Relaxed structures from a DFT study of these cases:
- the reaction Ga* + H(Me2amd)(g) → Ga(Me2amd)* + H* (on O) (Me2amd = N,N'-dimethylacetamidinate) at a top Ga atom (originally bonded to 3 O) on bare β-Ga2O3(010)
- a top Ga atom (originally bonded to 3 O) carrying 1 Me2amd (the surface has 1 H on its O atoms; Me2amd = N,N'-dimethylacetamidinate) on bare β-Ga2O3(010)

They can include metastable forms and reference structures, such as a clean host or a free molecule. Learned potentials proposed many of the starting structures, and made any amorphous part.

A slab (C4Ga48H10N2O72), relaxed in r2SCAN+rVV10 with the first 40 atoms held:
136
Lattice="11.595 0 0 -2.9132 11.8541 0 0 0 27.5" pbc="T T F"
O 1.456 0.069 6.014
O 7.253 0.069 6.014
O 1.499 3.641 6.036
O 7.296 3.641 6.036
O 4.134 3.983 6
O 9.931 3.983 6
O -1.263 7.878 6
O 4.535 7.878 6
O 1.372 8.219 6.035
O 7.17 8.219 6.035
O 1.416 11.791 6.014
O 7.213 11.791 6.014
Ga 1.415 1.8 6.404
Ga 7.213 1.8 6.404
Ga -0.049 4.481 6.366
Ga 5.748 4.481 6.366
Ga 2.92 7.38 6.366
Ga 8.718 7.38 6.366
Ga 1.456 10.06 6.404
Ga 7.253 10.06 6.404
Ga 4.34 0.983 7.488
Ga 10.137 0.983 7.488
Ga 3.006 4.064 7.471
Ga 8.803 4.064 7.471
Ga -0.135 7.796 7.471
Ga 5.663 7.796 7.471
Ga -1.469 10.877 7.488
Ga 4.329 10.877 7.488
O 0.099 5.854 7.574
O 5.896 5.854 7.574
O 2.772 6.006 7.574
O 8.57 6.006 7.574
O 0.068 2.008 7.723
O 5.866 2.008 7.723
O 2.818 2.07 7.684
O 8.616 2.07 7.684
O 0.053 9.79 7.684
O 5.85 9.79 7.684
O 2.803 9.852 7.722
O 8.6 9.852 7.722
O 4.189 4.079 9.049
O -1.318 7.782 9.048
O 1.495 0.004 9.089
O 4.288 0.004 9.091
O 10.093 0.029 9.122
O 1.554 3.88 9.135
O 7.363 3.874 9.113
O 9.984 4.084 9.052
O 4.483 7.776 9.053
O 1.317 7.981 9.133
O 7.105 7.986 9.11
O 4.371 11.832 9.124
Ga 1.321 1.902 9.249
Ga 0.003 4.928 9.192
Ga 5.817 4.912 9.186
Ga 2.867 6.937 9.183
Ga 8.652 6.949 9.184
Ga 7.127 1.884 9.255
Ga 1.548 9.959 9.252
Ga 7.336 9.978 9.252
Ga 3.01 4.001 10.519
Ga 8.786 4.034 10.53
Ga 5.691 7.828 10.527
Ga -0.143 7.858 10.525
Ga 4.326 1.015 10.599
O 0.083 9.789 10.649
Ga -1.457 10.843 10.593
Ga 10.089 1.009 10.684
O 0.122 1.867 10.726
O 5.925 1.895 10.742
O 2.785 2.071 10.657
O 8.556 2.074 10.668
O 2.806 5.908 10.697
O 5.833 5.917 10.695
O 8.63 5.945 10.694
O 0.066 5.953 10.704
O 5.908 9.788 10.665
O 2.744 9.992 10.732
O 8.537 9.966 10.738
Ga 4.37 10.849 10.686
O 10.053 3.995 12.023
O 4.421 7.878 12.019
O 7.302 3.906 12.108
O 4.228 4.006 12.093
O -1.362 7.876 12.091
O 1.403 8.024 12.145
O 7.162 7.952 12.107
O 4.23 0.048 12.22
O 1.466 3.837 12.158
Ga 2.902 6.939 12.226
O -1.363 11.804 12.217
O 10.039 0.028 12.26
Ga 7.126 1.895 12.345
Ga -0.032 4.958 12.274
Ga 5.802 4.984 12.316
Ga 8.673 6.882 12.313
Ga 7.342 9.967 12.343
O 4.426 11.833 12.262
Ga 1.117 1.851 12.364
Ga 1.736 10 12.376
Ga 4.344 1.417 13.416
Ga 2.901 4.016 13.36
Ga 8.746 4.082 13.37
Ga -0.029 7.796 13.374
Ga 5.725 7.781 13.371
Ga -1.465 10.415 13.399
O 8.594 2.282 13.689
O 5.875 9.58 13.688
Ga 10.033 1.116 13.791
O 0.011 1.967 13.786
O 5.914 2.045 13.768
O 2.797 2.241 13.832
O 2.676 5.82 13.778
O 8.749 5.824 13.787
O 0.22 6.04 13.778
O 5.665 6.04 13.788
O 0.086 9.597 13.806
O 8.553 9.816 13.766
O 2.861 9.89 13.788
Ga 4.432 10.742 13.79
H 1.633 5.922 13.948
N 9.841 0.186 15.472
H 2.568 11.624 15.507
N 4.644 11.645 15.484
H 0.306 0.44 15.551
C 5.794 11.817 16.127
C 11.11 0.047 16.188
C 3.382 11.76 16.217
H 8.401 10.851 16.413
H 6.198 0.888 16.683
H 3.26 10.976 16.969
H 11.13 0.629 17.112
C 5.843 11.747 17.629
H 6.527 10.951 17.929
H 9.146 0.824 18.044
H 4.873 11.548 18.067

A slab (C4Ga48H10N2O72), relaxed in r2SCAN+rVV10 with the first 40 atoms held:
136
Lattice="11.595 0 0 -2.9132 11.8541 0 0 0 27.5" pbc="T T F"
O 1.456 0.069 6.014
O 7.253 0.069 6.014
O 1.499 3.641 6.036
O 7.296 3.641 6.036
O 4.134 3.983 6
O 9.931 3.983 6
O -1.263 7.878 6
O 4.535 7.878 6
O 1.372 8.219 6.035
O 7.17 8.219 6.035
O 1.416 11.791 6.014
O 7.213 11.791 6.014
Ga 1.415 1.8 6.404
Ga 7.213 1.8 6.404
Ga -0.049 4.481 6.366
Ga 5.748 4.481 6.366
Ga 2.92 7.38 6.366
Ga 8.718 7.38 6.366
Ga 1.456 10.06 6.404
Ga 7.253 10.06 6.404
Ga 4.34 0.983 7.488
Ga 10.137 0.983 7.488
Ga 3.006 4.064 7.471
Ga 8.803 4.064 7.471
Ga -0.135 7.796 7.471
Ga 5.663 7.796 7.471
Ga -1.469 10.877 7.488
Ga 4.329 10.877 7.488
O 0.099 5.854 7.574
O 5.896 5.854 7.574
O 2.772 6.006 7.574
O 8.57 6.006 7.574
O 0.068 2.008 7.723
O 5.866 2.008 7.723
O 2.818 2.07 7.684
O 8.616 2.07 7.684
O 0.053 9.79 7.684
O 5.85 9.79 7.684
O 2.803 9.852 7.722
O 8.6 9.852 7.722
O 4.19 4.079 9.048
O -1.317 7.782 9.048
O 1.495 0.004 9.089
O 4.288 0.004 9.091
O 10.093 0.029 9.122
O 1.553 3.879 9.136
O 7.363 3.875 9.113
O 9.984 4.084 9.052
O 4.483 7.776 9.053
O 1.317 7.98 9.132
O 7.105 7.986 9.111
O 4.371 11.832 9.123
Ga 0.003 4.928 9.192
Ga 5.817 4.912 9.185
Ga 2.867 6.937 9.183
Ga 8.652 6.949 9.184
Ga 1.32 1.902 9.25
Ga 7.127 1.884 9.254
Ga 1.548 9.958 9.251
Ga 7.336 9.978 9.252
Ga 3.011 4 10.519
Ga 8.785 4.035 10.53
Ga 5.69 7.829 10.527
Ga -0.142 7.857 10.525
Ga 4.326 1.014 10.599
O 0.083 9.789 10.649
Ga -1.457 10.843 10.593
Ga 10.089 1.009 10.685
O 0.122 1.865 10.729
O 5.925 1.896 10.741
O 2.786 2.071 10.656
O 8.556 2.074 10.667
O 2.805 5.907 10.697
O 5.834 5.918 10.694
O 8.631 5.946 10.694
O 0.065 5.952 10.705
O 5.908 9.789 10.665
O 2.744 9.99 10.73
O 8.536 9.967 10.739
Ga 4.37 10.849 10.685
O 10.053 3.994 12.023
O 4.421 7.877 12.019
O 7.302 3.908 12.106
O 4.228 4.008 12.092
O -1.362 7.878 12.093
O 1.402 8.021 12.142
O 7.161 7.954 12.108
O 4.233 0.046 12.22
O 1.465 3.834 12.161
Ga 2.903 6.938 12.225
O -1.361 11.802 12.217
O 10.036 0.029 12.261
Ga 7.126 1.896 12.343
Ga -0.031 4.957 12.274
Ga 5.802 4.986 12.316
Ga 8.672 6.883 12.313
Ga 7.342 9.968 12.345
O 4.423 11.833 12.26
Ga 1.117 1.847 12.369
Ga 1.736 9.997 12.371
Ga 4.345 1.412 13.419
Ga 2.902 4.014 13.359
Ga 8.745 4.084 13.368
Ga -0.029 7.794 13.374
Ga 5.724 7.783 13.372
Ga -1.463 10.409 13.395
O 8.593 2.284 13.686
O 5.873 9.581 13.691
Ga 10.031 1.116 13.793
O 0.014 1.956 13.795
O 5.913 2.048 13.766
O 2.798 2.239 13.832
O 2.678 5.819 13.778
O 8.749 5.825 13.787
O 0.219 6.038 13.779
O 5.665 6.041 13.789
O 0.088 9.594 13.806
O 8.551 9.82 13.768
O 2.864 9.879 13.781
Ga 4.43 10.742 13.789
H 1.636 5.92 13.949
H 0.288 0.193 15.514
N 9.808 0.215 15.486
H 2.554 11.396 15.548
N 4.611 11.672 15.471
C 8.656 0.049 16.127
C 11.066 0.101 16.226
C 3.34 11.803 16.184
H 6.037 0.999 16.401
H 8.229 10.989 16.728
H 11.201 0.909 16.95
H 3.324 11.228 17.112
C 8.605 0.133 17.628
H 7.89 0.903 17.921
H 9.566 0.375 18.062
H 5.34 11.045 18.053

A slab (C4Ga48H10N2O72), relaxed in r2SCAN+rVV10 with the first 40 atoms held:
136
Lattice="11.595 0 0 -2.9132 11.8541 0 0 0 27.5" pbc="T T F"
O 1.456 0.069 6.014
O 7.253 0.069 6.014
O 1.499 3.641 6.036
O 7.296 3.641 6.036
O 4.134 3.983 6
O 9.931 3.983 6
O -1.263 7.878 6
O 4.535 7.878 6
O 1.372 8.219 6.035
O 7.17 8.219 6.035
O 1.416 11.791 6.014
O 7.213 11.791 6.014
Ga 1.415 1.8 6.404
Ga 7.213 1.8 6.404
Ga -0.049 4.481 6.366
Ga 5.748 4.481 6.366
Ga 2.92 7.38 6.366
Ga 8.718 7.38 6.366
Ga 1.456 10.06 6.404
Ga 7.253 10.06 6.404
Ga 4.34 0.983 7.488
Ga 10.137 0.983 7.488
Ga 3.006 4.064 7.471
Ga 8.803 4.064 7.471
Ga -0.135 7.796 7.471
Ga 5.663 7.796 7.471
Ga -1.469 10.877 7.488
Ga 4.329 10.877 7.488
O 0.099 5.854 7.574
O 5.896 5.854 7.574
O 2.772 6.006 7.574
O 8.57 6.006 7.574
O 0.068 2.008 7.723
O 5.866 2.008 7.723
O 2.818 2.07 7.684
O 8.616 2.07 7.684
O 0.053 9.79 7.684
O 5.85 9.79 7.684
O 2.803 9.852 7.722
O 8.6 9.852 7.722
O 4.177 4.076 9.047
O 4.489 7.778 9.047
O 4.291 0.025 9.121
O 10.089 0.016 9.096
O 1.552 3.866 9.128
O 7.372 3.88 9.107
O 9.985 4.073 9.062
O -1.311 7.793 9.066
O 1.301 7.982 9.108
O 7.117 7.992 9.134
O -1.423 11.845 9.093
O 4.382 11.833 9.121
Ga 7.131 1.887 9.227
Ga 0.009 4.92 9.192
Ga 5.805 4.896 9.172
Ga 8.667 6.946 9.189
Ga 2.857 6.954 9.186
Ga 1.543 9.971 9.234
Ga 1.328 1.894 9.256
Ga 7.338 9.968 9.254
Ga 2.982 4.028 10.53
Ga 8.798 4.039 10.542
Ga 5.675 7.827 10.519
Ga 10.127 1.032 10.606
Ga -0.114 7.827 10.55
Ga -1.448 10.832 10.603
Ga 4.332 1.006 10.682
O 5.924 1.92 10.682
O 2.771 2.044 10.688
O 8.569 2.072 10.672
O 0.011 5.915 10.713
O 2.78 5.929 10.679
O 5.903 5.921 10.672
O 8.661 5.956 10.718
O 0.108 9.789 10.672
O 5.893 9.805 10.694
O 2.747 9.94 10.694
Ga 4.336 10.85 10.681
O 0.164 1.85 10.764
O 8.508 10.018 10.758
O 4.252 4.025 11.996
O 4.424 7.755 12.008
O 1.538 3.854 12.134
O 7.368 3.914 12.072
O 10.074 3.945 12.093
O 1.319 7.927 12.084
O -1.404 7.962 12.105
O 9.993 0.126 12.236
Ga 5.801 4.909 12.223
O 7.139 8.023 12.151
O -1.316 11.735 12.231
O 4.324 0.024 12.272
Ga 7.055 1.908 12.259
Ga 0.032 4.934 12.308
Ga 2.846 6.855 12.309
Ga 8.668 6.96 12.288
Ga 1.623 9.941 12.289
Ga 7.296 10.053 12.347
O 4.366 11.847 12.261
Ga 1.413 1.827 12.353
Ga 5.655 7.904 13.338
Ga 10.205 1.504 13.43
Ga 2.988 4.046 13.382
Ga 8.745 4.121 13.387
Ga -0.037 7.716 13.405
Ga -1.499 10.335 13.407
O 5.896 2.287 13.605
O 2.819 9.587 13.609
Ga 4.493 1.2 13.733
O 2.925 2.224 13.705
O 5.757 9.686 13.725
Ga 4.179 10.716 13.748
O 0.248 1.918 13.809
O 2.958 5.798 13.787
O 8.462 5.868 13.781
O -0.079 5.979 13.79
O 5.951 6.076 13.764
O 0.045 9.523 13.833
O 8.453 9.941 13.805
O 8.675 2.341 13.863
H 6.959 5.997 13.97
N 4.645 0.223 15.397
H 2.561 0.251 15.395
N 4.032 11.696 15.401
H 6.107 11.488 15.491
C 5.794 0.042 16.047
C 3.372 0.086 16.106
C 5.292 11.835 16.129
H 8.39 1.025 16.396
H 0.347 10.943 16.534
H 3.235 0.84 16.887
H 5.329 11.222 17.033
C 5.827 0.07 17.55
H 6.497 0.866 17.881
H 3.311 10.986 17.942
H 4.851 0.243 17.984

A slab (C4Ga48H10N2O72), relaxed in r2SCAN+rVV10 with the first 40 atoms held:
136
Lattice="11.595 0 0 -2.9132 11.8541 0 0 0 27.5" pbc="T T F"
O 1.456 0.069 6.014
O 7.253 0.069 6.014
O 1.499 3.641 6.036
O 7.296 3.641 6.036
O 4.134 3.983 6
O 9.931 3.983 6
O -1.263 7.878 6
O 4.535 7.878 6
O 1.372 8.219 6.035
O 7.17 8.219 6.035
O 1.416 11.791 6.014
O 7.213 11.791 6.014
Ga 1.415 1.8 6.404
Ga 7.213 1.8 6.404
Ga -0.049 4.481 6.366
Ga 5.748 4.481 6.366
Ga 2.92 7.38 6.366
Ga 8.718 7.38 6.366
Ga 1.456 10.06 6.404
Ga 7.253 10.06 6.404
Ga 4.34 0.983 7.488
Ga 10.137 0.983 7.488
Ga 3.006 4.064 7.471
Ga 8.803 4.064 7.471
Ga -0.135 7.796 7.471
Ga 5.663 7.796 7.471
Ga -1.469 10.877 7.488
Ga 4.329 10.877 7.488
O 0.099 5.854 7.574
O 5.896 5.854 7.574
O 2.772 6.006 7.574
O 8.57 6.006 7.574
O 0.068 2.008 7.723
O 5.866 2.008 7.723
O 2.818 2.07 7.684
O 8.616 2.07 7.684
O 0.053 9.79 7.684
O 5.85 9.79 7.684
O 2.803 9.852 7.722
O 8.6 9.852 7.722
O 4.474 7.783 9.05
O 1.504 0.002 9.088
O 10.091 0.03 9.124
O 1.546 3.875 9.132
O 7.362 3.878 9.113
O 4.18 4.072 9.057
O 9.981 4.082 9.051
O -1.322 7.806 9.05
O 1.313 7.988 9.142
O 7.098 7.987 9.113
O 1.376 11.844 9.074
O 4.366 11.83 9.118
Ga 7.139 1.889 9.247
Ga 0.002 4.928 9.198
Ga 5.806 4.909 9.191
Ga 2.864 6.926 9.196
Ga 8.651 6.954 9.185
Ga 1.558 9.95 9.222
Ga 7.333 9.976 9.25
Ga 1.315 1.906 9.254
Ga 2.996 3.994 10.545
Ga 8.785 4.04 10.533
Ga 5.668 7.824 10.531
Ga -0.154 7.85 10.533
Ga 4.33 1.02 10.562
O 2.783 2.056 10.64
Ga -1.47 10.881 10.612
Ga 10.095 1.002 10.694
O 0.14 1.825 10.75
O 5.933 1.887 10.727
O 8.555 2.06 10.668
O 2.819 5.9 10.7
O 5.813 5.91 10.706
O 0.049 5.961 10.702
O 8.633 5.958 10.698
O 0.099 9.821 10.691
O 5.904 9.792 10.66
O 2.729 10.007 10.731
O 8.534 9.986 10.739
Ga 4.367 10.838 10.666
O 10.047 3.981 12.007
O 4.396 7.903 12.019
O 1.468 3.855 12.107
O 4.238 3.889 12.121
O 7.296 3.892 12.093
O -1.375 7.953 12.094
O 1.406 8.034 12.139
O 7.163 7.976 12.099
O 4.227 0.102 12.205
Ga 1.537 10.025 12.218
O 4.395 11.817 12.249
O 10.006 0.017 12.278
Ga 7.133 1.908 12.329
Ga -0.034 4.964 12.293
Ga 5.772 4.95 12.321
Ga 2.894 6.889 12.279
Ga 8.681 6.899 12.32
Ga 7.349 9.957 12.34
O -1.366 11.784 12.256
Ga 1.158 1.878 12.394
Ga 4.312 1.608 13.284
Ga 5.716 7.75 13.345
Ga 2.839 4.148 13.393
Ga 8.747 4.096 13.356
Ga -0.01 7.72 13.37
Ga -1.465 10.353 13.393
O 8.595 2.286 13.689
O 5.84 9.562 13.7
O 2.818 9.997 13.726
Ga 10.045 1.142 13.785
O 0.015 1.983 13.792
O 5.933 1.974 13.766
O 2.743 2.314 13.794
O 8.689 5.83 13.778
O 2.849 5.88 13.782
O 0.016 5.999 13.784
O 5.766 6.024 13.78
O 0.128 9.577 13.792
O 8.535 9.816 13.79
Ga 4.524 10.825 13.779
H 2.313 9.885 14.538
N 9.871 0.179 15.474
H 5.576 0.286 15.523
H 0.328 0.489 15.542
N 4.676 11.655 15.487
C 5.845 11.77 16.129
C 11.152 0.043 16.17
C 3.432 11.837 16.231
H 8.472 10.844 16.344
H 3.108 10.927 16.751
H 6.43 0.792 16.955
H 11.159 0.584 17.119
C 5.896 11.571 17.618
H 6.655 10.824 17.851
H 4.947 11.23 18.017
H 9.098 0.639 18.127
